Relaxed structures from a DFT study of an ordered monolayer of the thiol C12H23F3S (R-SH → RS* + H*, R = 12,12,12-trifluorododecyl, H* on a surface anion) on bare monoclinic HfO2(001)

They can include metastable forms, forms that only their symmetry keeps from distorting, and reference structures, such as a clean host or a free molecule. Many lattices were held, and may come from another functional. Learned potentials proposed many of the starting structures, and made any amorphous part.

A slab (12 C, 3 F, 23 H, 8 Hf, 16 O and 1 S atoms), relaxed in rev-vdW-DF2 with the first 6 atoms held:
63
Lattice="5.0895 0 0 0 5.1842 0 0 0 48" pbc="T T F"
O 4.043 3.686 1
O 1.29 1.035 1.263
Hf 2.806 4.949 1.895
Hf 0.106 2.399 2.099
O 1.55 3.67 2.667
O 3.633 1.3 2.998
O 3.938 3.972 3.573
O 0.853 1.621 4.025
Hf 2.482 2.807 4.459
Hf 4.739 0.221 4.833
O 1.264 4.206 5.263
O 3.169 1.296 5.739
O 3.62 3.832 6.152
O 0.398 0.923 6.743
Hf 2.072 4.948 7.079
Hf 4.331 2.396 7.496
O 0.897 3.512 7.882
O 2.76 1.293 8.367
O 3.211 3.935 8.775
O 5.021 1.774 9.48
Hf 1.698 2.751 9.792
Hf 3.835 0.212 10.045
O 0.595 4.454 10.483
H 1.217 5.18 10.824
O 2.33 1.205 10.887
H 4.705 2.103 11.779
S 3.036 3.862 11.991
C 4.34 2.739 12.604
H 0.103 3.374 12.897
H 0.412 0.45 13.421
H 3.07 1.204 13.445
C 3.894 1.863 13.767
C 5.078 1.031 14.266
H 0.801 1.71 14.59
H 3.505 2.496 14.585
H 1.352 3.975 15.084
H 3.963 4.543 15.063
C 4.731 0.076 15.405
C 0.87 4.515 15.925
H 4.267 0.643 16.236
H 1.62 0.069 16.27
H 4.949 2.766 16.716
H 2.343 2.328 16.756
C 0.578 3.534 17.06
C 1.842 2.859 17.589
H 2.557 3.639 17.917
H 0.072 4.07 17.887
H 3.384 0.7 18.394
H 0.9 1.091 18.421
C 1.607 1.88 18.74
C 2.908 1.248 19.231
H 3.613 2.053 19.507
H 1.12 2.407 19.584
H 4.624 4.434 20.134
H 2.112 4.626 20.139
C 2.738 0.306 20.423
C 4.096 4.997 20.923
H 4.736 0.665 21.207
H 2.215 0.827 21.242
F 3.203 3.007 21.909
C 4.018 4.096 22.128
F 0.161 3.592 22.453
F 3.534 4.733 23.227

A slab (12 C, 3 F, 23 H, 8 Hf, 16 O and 1 S atoms), relaxed in rev-vdW-DF2 with the first 6 atoms held:
63
Lattice="5.0895 0 0 0 5.1842 0 0 0 48" pbc="T T F"
O 4.043 3.686 1
O 1.29 1.035 1.263
Hf 2.806 4.949 1.895
Hf 0.106 2.399 2.099
O 1.55 3.67 2.667
O 3.633 1.3 2.998
O 3.939 3.97 3.573
O 0.85 1.631 4.024
Hf 2.479 2.817 4.463
Hf 4.744 0.222 4.83
O 1.279 4.234 5.237
O 3.164 1.3 5.76
O 3.612 3.828 6.161
O 0.397 0.918 6.724
Hf 2.081 4.967 7.081
Hf 4.284 2.351 7.496
O 0.897 3.489 7.8
O 2.757 1.246 8.412
O 3.238 3.913 8.817
O 5.086 1.683 9.402
Hf 1.588 2.863 9.684
Hf 3.983 0.14 10.112
O 0.621 4.371 10.448
O 2.647 1.607 10.953
H 2.736 1.801 11.909
S 3.248 4.365 12.359
H 0.373 2.038 12.883
H 0.518 4.489 12.915
C 4.731 4.027 13.391
C 5.051 2.581 13.759
H 4.135 2.037 14.061
H 4.525 4.586 14.319
H 1.94 0.675 14.567
H 1.85 3.2 14.599
C 0.979 2.592 14.911
C 1.465 1.23 15.4
H 0.6 0.618 15.722
H 0.525 3.137 15.763
H 3.309 1.982 16.254
H 3.446 4.64 16.286
C 2.447 1.359 16.566
C 2.959 0.023 17.104
H 1.961 1.919 17.391
H 2.1 4.587 17.427
H 4.795 0.806 17.94
H 4.96 3.476 18.034
C 3.936 0.188 18.268
C 4.452 4.05 18.835
H 3.445 0.762 19.076
H 3.595 3.424 19.152
H 1.178 4.863 19.693
H 1.38 2.361 19.818
C 0.318 4.242 20.013
C 0.83 2.924 20.595
H 4.9 4.819 20.808
H 5.065 2.293 20.894
F 2.921 1.093 21.548
H 2.63 3.745 21.524
C 1.739 3.158 21.804
C 2.228 1.89 22.442
H 1.213 3.728 22.586
F 1.209 1.116 22.928
F 3.081 2.126 23.48

A slab (12 C, 3 F, 23 H, 8 Hf, 16 O and 1 S atoms), relaxed in rev-vdW-DF2 with the first 6 atoms held:
63
Lattice="5.0895 0 0 0 5.1842 0 0 0 48" pbc="T T F"
O 4.043 3.686 1
O 1.29 1.035 1.263
Hf 2.806 4.949 1.895
Hf 0.106 2.399 2.099
O 1.55 3.67 2.667
O 3.633 1.3 2.998
O 3.939 3.971 3.573
O 0.854 1.62 4.024
Hf 2.483 2.806 4.459
Hf 4.74 0.22 4.833
O 1.266 4.206 5.263
O 3.171 1.297 5.739
O 3.62 3.832 6.153
O 0.399 0.922 6.743
Hf 2.074 4.947 7.08
Hf 4.332 2.395 7.496
O 0.9 3.508 7.88
O 2.76 1.292 8.367
O 3.213 3.936 8.777
O 5.016 1.775 9.483
Hf 1.697 2.75 9.79
Hf 3.832 0.214 10.049
O 0.579 4.439 10.48
H 1.197 5.157 10.841
O 2.314 1.198 10.882
H 4.86 2.292 11.828
S 3.027 3.877 12.002
C 4.172 2.604 12.632
H 3.543 1.736 12.89
H 1.295 1.415 13.558
H 0.597 3.854 13.551
C 4.991 3.046 13.838
C 0.681 1.843 14.375
H 4.324 3.45 14.622
H 5.052 1.048 14.661
H 2.832 0.411 15.264
H 2.338 2.905 15.276
C 1.584 2.15 15.567
C 2.273 0.891 16.093
H 1.499 0.158 16.393
H 0.989 2.613 16.38
H 4.016 1.836 16.971
H 4.385 4.523 16.964
C 3.217 1.131 17.269
C 3.84 5.021 17.791
H 2.665 1.631 18.09
H 3.031 4.321 18.08
H 0.517 0.715 18.688
H 0.823 3.396 18.651
C 4.786 0.029 18.976
C 0.278 3.892 19.478
H 4.536 3.213 19.745
H 4.247 0.527 19.806
H 2.228 2.135 20.412
H 2.088 4.649 20.41
C 1.207 4.042 20.683
C 1.664 2.675 21.192
H 0.797 2.052 21.465
H 0.686 4.578 21.494
F 3.66 3.527 22.198
C 2.551 2.738 22.41
F 3.023 1.495 22.746
F 1.915 3.24 23.5

A slab (24 C, 6 F, 46 H, 24 Hf, 48 O and 2 S atoms), relaxed in rev-vdW-DF2 with the first 18 atoms held:
150
Lattice="-10.179 5.1842 0 -5.0895 -5.1842 0 0 0 48" pbc="T T F"
O -11.226 -1.498 1
O -6.136 -1.498 1
O -11.226 3.686 1
O -13.978 1.035 1.263
O -8.889 1.035 1.263
O -3.799 1.035 1.263
Hf -12.462 -0.235 1.895
Hf -7.373 -0.235 1.895
Hf -2.283 -0.235 1.895
Hf -4.983 -2.785 2.099
Hf -10.072 2.399 2.099
Hf -4.983 2.399 2.099
O -8.629 -1.515 2.667
O -3.539 -1.515 2.667
O -8.629 3.67 2.667
O -6.546 -3.885 2.998
O -11.635 1.299 2.998
O -6.546 1.299 2.998
O -11.336 -1.225 3.595
O -6.243 -1.217 3.577
O -11.331 3.974 3.556
O -4.219 -3.581 3.987
O -9.312 1.606 4.012
O -4.224 1.588 4.007
Hf -2.601 -2.385 4.443
Hf -7.693 -2.399 4.458
Hf -7.702 2.805 4.484
Hf -5.435 -4.951 4.819
Hf -10.501 0.209 4.826
Hf -5.44 0.215 4.845
O -8.93 -1.032 5.281
O -3.857 -1.034 5.303
O -8.924 4.206 5.276
O -7.024 -3.916 5.734
O -12.071 1.279 5.7
O -7.016 1.275 5.758
O -1.463 -1.364 6.098
O -11.688 -1.378 6.223
O -6.565 -1.371 6.152
O -4.647 -4.159 6.666
O -9.75 0.927 6.705
O -4.68 0.952 6.731
Hf -8.127 -0.306 7.101
Hf -13.177 -0.154 7.065
Hf -2.993 -0.234 7.057
Hf -5.93 2.32 7.545
Hf -10.886 2.417 7.454
Hf -5.832 -2.748 7.553
O -9.408 -1.672 7.911
O -9.282 3.65 7.914
O -4.243 -1.527 8.037
O -12.512 1.401 8.264
O -7.41 -3.917 8.369
O -7.537 1.271 8.376
O -1.794 -1.249 8.654
O -6.997 -1.306 8.756
O -11.987 -1.208 9.027
O -5.018 -3.546 9.382
O -10.153 1.732 9.391
O -5.207 1.547 9.522
Hf -3.272 -2.542 9.62
Hf -8.515 -2.595 9.682
Hf -8.67 3.077 9.865
Hf -1.229 0.176 10.084
Hf -10.799 0.025 10.198
Hf -6.847 0.379 10.158
O -8.907 -0.733 10.456
O -12.553 1.151 10.816
O -9.812 4.367 10.755
O -7.488 -3.654 10.978
O -2.534 -1.226 11.075
O -7.765 1.807 11.083
S -5.355 -0.898 11.728
H -3.236 -0.867 11.677
H -12.599 1.257 11.791
H -4.79 -3.669 12.15
S -11.116 -0.317 12.619
H -6.926 -2.458 12.723
H -4.372 2.114 12.718
C -5.942 -2.073 13.019
C -4.934 -3.207 13.147
H -8.783 -0.761 13.101
H -9.16 4.584 13.183
H -3.951 -2.791 13.44
C -9.739 -1.081 13.546
C -9.85 -2.602 13.642
H -5.825 2.291 13.705
H -1.199 0.422 13.811
H -6.027 -1.504 13.958
H -3.49 0.125 13.986
C -5.329 -4.311 14.13
C -14.419 -0.2 14.199
H -8.383 2.347 14.18
H -13.467 0.275 14.503
H -9.807 -0.635 14.553
H -5.036 0.133 14.838
H -10.577 3.336 14.841
H -8.06 -2.778 14.869
C -3.995 0.502 14.897
C -4.011 2.027 14.857
H -5.502 -3.879 15.134
C -9.634 3.829 15.147
H -2.644 -1.892 15.167
C -8.516 2.785 15.189
H -7.525 0.144 15.334
H -7.558 3.287 15.434
H -9.581 -2.77 15.778
H -4.207 -2.051 15.983
H -9.736 1.176 15.954
C -3.198 -1.604 16.083
C -3.316 -0.082 16.133
H -2.306 0.354 16.241
C -8.782 1.68 16.208
H -9.807 4.222 16.169
C -7.671 0.636 16.316
H -11.96 1.18 16.331
H -6.717 1.141 16.557
H -6.583 -1.928 16.677
H -3.88 0.213 17.04
H -8.89 -0.97 17.1
H -13.552 1.012 17.082
C -12.552 1.457 17.225
H -8.939 2.136 17.205
C -2.501 -2.206 17.301
C -7.972 -0.417 17.383
H -11.676 3.43 17.41
H -11.335 -1.016 17.534
C -6.836 -1.412 17.621
F -5.642 -4.081 17.928
H -5.931 -0.868 17.943
H -3.062 -1.932 18.214
H -8.081 -3.054 18.34
H -8.2 0.098 18.335
H -12.886 -1.074 18.392
C -11.858 -0.673 18.445
C -11.907 0.855 18.472
H -10.882 1.257 18.589
F -5.484 1.873 18.645
C -7.225 -2.449 18.679
C -6.123 -3.41 19.03
H -12.472 1.184 19.365
F -5.042 -2.788 19.6
H -7.52 -1.955 19.62
C -11.149 -1.228 19.682
H -10.098 -0.897 19.711
C -6.053 2.455 19.759
F -6.537 -4.367 19.914
F -7.317 1.929 19.859
H -11.632 -0.868 20.606
F -5.349 1.992 20.834

A slab (24 C, 6 F, 46 H, 24 Hf, 48 O and 2 S atoms), relaxed in rev-vdW-DF2 with the first 18 atoms held:
150
Lattice="-10.179 5.1842 0 -5.0895 -5.1842 0 0 0 48" pbc="T T F"
O -11.226 -1.498 1
O -6.136 -1.498 1
O -11.226 3.686 1
O -13.978 1.035 1.263
O -8.889 1.035 1.263
O -3.799 1.035 1.263
Hf -12.462 -0.235 1.895
Hf -7.373 -0.235 1.895
Hf -2.283 -0.235 1.895
Hf -4.983 -2.785 2.099
Hf -10.072 2.399 2.099
Hf -4.983 2.399 2.099
O -8.629 -1.515 2.667
O -3.539 -1.515 2.667
O -8.629 3.67 2.667
O -6.546 -3.885 2.998
O -11.635 1.299 2.998
O -6.546 1.299 2.998
O -11.341 -1.209 3.581
O -6.237 -1.228 3.568
O -11.34 3.968 3.598
O -4.218 -3.592 3.997
O -9.322 1.618 4.004
O -4.211 1.595 3.994
Hf -7.695 -2.38 4.458
Hf -2.61 -2.392 4.478
Hf -7.716 2.821 4.463
Hf -5.425 -4.963 4.841
Hf -10.543 0.245 4.83
Hf -5.42 0.213 4.812
O -8.923 -0.968 5.237
O -3.846 -1.033 5.305
O -8.951 4.168 5.316
O -6.992 -3.891 5.747
O -12.106 1.293 5.743
O -6.986 1.303 5.72
O -6.565 -1.352 6.15
O -1.477 -1.356 6.229
O -11.68 -1.331 6.16
O -4.623 -4.182 6.693
O -9.749 0.999 6.704
O -4.64 0.966 6.651
Hf -13.198 -0.222 7.137
Hf -8.124 -0.232 7.05
Hf -3.014 -0.235 7.099
Hf -5.878 2.367 7.417
Hf -5.839 -2.797 7.495
Hf -10.917 2.393 7.589
O -9.351 -1.633 7.807
O -4.292 -1.529 8.004
O -9.315 3.607 8.033
O -7.415 1.279 8.336
O -7.369 -3.923 8.368
O -12.398 1.2 8.419
O -12.004 -1.35 8.833
O -7.029 -1.282 8.753
O -1.951 -1.232 8.905
O -5.02 1.565 9.271
O -4.984 -3.569 9.375
O -10.101 1.65 9.472
Hf -8.587 -2.379 9.687
Hf -3.549 -2.22 9.895
Hf -6.257 0.192 9.943
Hf -8.418 2.701 9.865
Hf -11.25 0.092 10.064
Hf -1.266 0.349 10.1
O -9.601 -0.93 10.526
O -4.888 -1.029 10.712
O -9.723 4.251 10.664
O -7.455 -3.42 10.94
O -7.549 1.24 10.937
O -12.672 1.432 10.954
H -9.585 4.297 11.635
H -12.586 1.594 11.916
S -12.266 -1.206 12.078
S -2.132 -1.071 12.101
H -5.593 2.145 12.088
H -4.198 0.068 12.519
C -5.863 2.928 12.814
H -10.081 -1.596 12.93
C -3.326 -0.154 13.15
H -5.148 -2.299 13.397
H -6.688 0.319 13.423
H -2.851 0.799 13.434
H -3.496 -2.928 13.52
H -8.129 1.311 13.649
C -4.274 -2.368 14.074
C -7.148 1.068 14.098
H -5.565 -4.776 14.179
C -6.25 2.305 14.151
C -3.731 -0.971 14.38
H -14.058 0.102 14.609
H -5.302 2.016 14.643
H -7.46 -1.586 14.761
H -6.705 3.08 14.797
H -4.494 -0.389 14.931
C -4.83 -4.668 15.002
H -11.04 3.195 14.992
H -2.865 -1.066 15.06
H -9.027 -0.854 15.131
C -4.631 -3.184 15.318
C -7.981 -0.932 15.49
C -7.322 0.448 15.486
H -9.434 2.987 15.689
H -5.541 -2.773 15.793
H -11.845 0.917 15.922
C -10.45 3.369 15.914
H -6.327 0.356 15.963
H -8.019 -3.61 16.1
H -3.82 -3.081 16.066
H -7.895 1.135 16.137
C -10.381 4.872 16.2
H -1.201 0.041 16.524
H -10.2 0.665 16.526
H -4.496 2.206 16.599
C -11.188 1.08 16.801
C -8.518 -3.009 16.888
C -7.948 -1.593 16.871
H -7.584 3.856 16.929
H -14.802 -0.133 17.064
C -11.054 2.577 17.074
H -6.899 -1.618 17.224
H -3.742 -0.47 17.342
H -12.054 2.993 17.31
H -10.978 -1.621 17.374
H -8.49 -0.961 17.603
C -11.921 -1.169 17.721
C -11.738 0.321 18.01
H -10.443 2.73 17.983
H -5.135 0.32 18.095
C -4.054 0.119 18.227
C -3.302 1.45 18.23
H -12.704 0.755 18.317
H -7.323 -3.908 18.461
H -4.414 -2.581 18.476
F -7.477 1.896 18.609
H -11.054 0.451 18.867
C -7.277 3.224 18.923
H -8.782 -3.092 19.042
H -5.747 -1.792 19.346
C -4.669 -2.02 19.392
F -8.455 3.681 19.444
C -3.848 -0.731 19.482
H -2.778 -0.975 19.598
F -11.445 -1.937 19.931
F -5.204 -4.117 20.375
H -4.146 -0.161 20.379
C -4.475 -2.965 20.548
F -13.346 1.836 20.694
F -4.865 -2.424 21.739

A slab (24 C, 6 F, 46 H, 24 Hf, 48 O and 2 S atoms), relaxed in rev-vdW-DF2 with the first 18 atoms held:
150
Lattice="-10.179 5.1842 0 -5.0895 -5.1842 0 0 0 48" pbc="T T F"
O -11.226 -1.498 1
O -6.136 -1.498 1
O -11.226 3.686 1
O -13.978 1.035 1.263
O -8.889 1.035 1.263
O -3.799 1.035 1.263
Hf -12.462 -0.235 1.895
Hf -7.373 -0.235 1.895
Hf -2.283 -0.235 1.895
Hf -4.983 -2.785 2.099
Hf -10.072 2.399 2.099
Hf -4.983 2.399 2.099
O -8.629 -1.515 2.667
O -3.539 -1.515 2.667
O -8.629 3.67 2.667
O -6.546 -3.885 2.998
O -11.635 1.299 2.998
O -6.546 1.299 2.998
O -11.331 -1.209 3.555
O -6.244 -1.225 3.594
O -11.332 3.966 3.577
O -4.23 -3.59 4.014
O -9.312 1.606 3.99
O -4.228 1.614 4.022
Hf -7.69 2.797 4.439
Hf -7.699 -2.381 4.482
Hf -2.604 -2.398 4.46
Hf -5.437 -4.976 4.849
Hf -10.531 0.236 4.817
Hf -5.409 0.205 4.828
O -8.92 -0.972 5.267
O -3.825 -1.012 5.273
O -8.943 4.145 5.309
O -12.126 1.26 5.726
O -6.982 1.275 5.687
O -7.015 -3.91 5.764
O -11.64 -1.367 6.097
O -6.595 -1.379 6.22
O -1.47 -1.377 6.156
O -4.69 -4.26 6.739
O -4.677 0.906 6.734
O -9.752 1.012 6.678
Hf -3.034 -0.306 7.111
Hf -13.164 -0.231 7.063
Hf -8.091 -0.16 7.052
Hf -5.806 2.419 7.442
Hf -5.931 -2.874 7.54
Hf -10.905 2.453 7.566
O -4.277 -1.733 7.854
O -9.27 -1.565 7.896
O -9.309 3.651 8.055
O -7.438 1.418 8.213
O -7.561 -3.896 8.386
O -12.476 1.269 8.374
O -11.954 -1.238 8.663
O -1.885 -1.294 8.764
O -6.897 -1.208 9.04
O -10.097 1.665 9.414
O -5.208 -3.634 9.498
O -5.174 1.784 9.469
Hf -8.323 2.613 9.626
Hf -3.437 -2.577 9.671
Hf -8.676 -2.147 9.838
Hf -11.408 0.205 10.085
Hf -1.73 0.384 10.172
Hf -5.774 0.042 10.261
O -3.844 -0.701 10.367
O -9.708 -0.73 10.745
O -7.63 1.019 10.828
H -8.389 0.393 11.04
O -12.571 1.55 10.959
O -7.762 -3.37 11.077
O -12.706 -1.226 11.063
H -13.314 -0.971 11.798
S -10.502 4.36 11.863
H -2.51 -1.668 12.56
S -5.577 -0.541 12.631
H -10.733 1.745 12.86
H -8.352 -1.604 13.04
C -1.545 -1.53 13.067
H -7.51 0.812 13.191
H -13.091 1.257 13.427
C -6.999 -0.033 13.677
C -11.235 2.331 13.652
H -1.684 -0.77 13.851
C -7.963 -1.178 13.982
H -11.16 -0.301 14.166
H -3.569 1.29 14.187
C -12.374 1.49 14.236
H -6.471 -2.712 14.309
H -10.469 2.531 14.423
H -8.348 3.993 14.358
H -8.838 -0.753 14.513
H -6.546 0.341 14.612
C -7.353 -2.292 14.831
C -11.855 0.199 14.871
H -12.932 2.076 14.988
C -8.347 -3.413 15.135
C -12.945 -0.798 15.27
H -4.019 -0.872 15.418
H -8.623 1.637 15.469
H -9.271 -2.976 15.565
H -6.442 2.776 15.578
H -1.774 0.29 15.684
H -6.975 -1.86 15.78
H -13.74 -0.278 15.84
H -11.249 0.453 15.763
C -2.712 0.715 16.097
C -7.307 3.226 16.104
C -3.702 -0.417 16.378
C -8.334 2.137 16.413
H -4.514 -3.046 16.632
H -9.079 -0.533 16.69
H -2.223 -1.925 16.849
H -4.621 0.006 16.831
H -9.259 2.6 16.808
H -6.892 0.64 17.04
H -2.419 1.195 17.05
H -11.991 -1.55 17.051
C -3.142 -1.5 17.3
C -7.839 1.084 17.408
C -4.136 -2.628 17.587
C -8.861 -0.028 17.65
H -9.61 -2.699 17.856
H -12.853 0.991 17.897
H -10.06 5.091 17.862
H -9.813 0.424 17.984
H -5.019 -2.209 18.108
H -2.825 -1.044 18.256
H -7.45 -1.514 18.364
C -13.715 1.434 18.435
H -7.589 1.567 18.372
C -8.413 -1.071 18.675
C -9.464 -2.175 18.816
C -14.721 0.335 18.786
F -10.555 2.72 18.968
H -8.173 3.918 19.04
H -10.438 -1.747 19.109
H -5.384 -4.414 19.351
H -13.301 1.863 19.367
F -2.844 1.337 19.591
C -8.979 4.407 19.612
H -8.242 -0.587 19.652
C -4.043 1.958 19.842
F -4.995 0.969 19.869
C -9.934 3.323 20.038
H -13.619 -0.37 20.533
F -9.294 2.321 20.721
F -10.931 3.785 20.85
F -9.05 -2.721 21.107

A slab (24 Hf and 48 O atoms), relaxed in rev-vdW-DF2 with the first 18 atoms held:
72
Lattice="-10.179 5.1842 0 -5.0895 -5.1842 0 0 0 48" pbc="T T F"
O -11.226 -1.498 1
O -6.136 -1.498 1
O -11.226 3.686 1
O -13.978 1.035 1.263
O -8.889 1.035 1.263
O -3.799 1.035 1.263
Hf -12.462 -0.235 1.895
Hf -7.373 -0.235 1.895
Hf -2.283 -0.235 1.895
Hf -4.983 -2.785 2.099
Hf -10.072 2.399 2.099
Hf -4.983 2.399 2.099
O -8.629 -1.515 2.667
O -3.539 -1.515 2.667
O -8.629 3.67 2.667
O -6.546 -3.885 2.998
O -11.635 1.299 2.998
O -6.546 1.299 2.998
O -11.33 -1.228 3.573
O -6.249 -1.222 3.617
O -11.333 3.978 3.553
O -4.225 -3.579 3.994
O -9.294 1.593 3.983
O -4.221 1.58 4.01
Hf -2.616 -2.371 4.445
Hf -7.686 -2.42 4.488
Hf -7.694 2.797 4.453
Hf -5.451 -4.95 4.828
Hf -10.504 0.219 4.799
Hf -5.415 0.205 4.867
O -8.935 -1.045 5.286
O -3.862 -1.044 5.334
O -8.924 4.194 5.26
O -7.03 -3.936 5.75
O -12.066 1.294 5.691
O -6.988 1.293 5.749
O -1.469 -1.343 6.077
O -11.652 -1.354 6.168
O -6.586 -1.396 6.273
O -9.702 0.967 6.631
O -4.64 -4.164 6.696
O -4.651 0.968 6.738
Hf -13.179 -0.191 7.042
Hf -8.142 -0.296 7.078
Hf -2.99 -0.267 7.132
Hf -10.902 2.432 7.394
Hf -5.879 2.375 7.472
Hf -5.789 -2.824 7.689
O -9.319 3.66 7.885
O -9.403 -1.597 7.966
O -4.232 -1.585 8.06
O -12.367 1.248 8.29
O -7.44 1.26 8.331
O -7.447 -3.945 8.468
O -1.769 -1.337 8.637
O -12.09 -1.298 8.886
O -7.033 -1.239 9.024
O -10.04 1.67 9.253
O -5.042 -3.55 9.499
O -5.117 1.537 9.473
Hf -3.207 -2.656 9.759
Hf -8.788 3.11 9.844
Hf -8.566 -2.444 9.854
Hf -11.072 0.139 9.94
Hf -6.689 0.546 10.013
Hf -1.493 0.128 10.225
O -9.524 -0.91 10.704
O -10.009 4.28 10.763
O -3.005 -1.062 10.866
O -12.425 1.11 10.903
O -7.722 1.833 10.996
O -7.474 -3.457 11.092
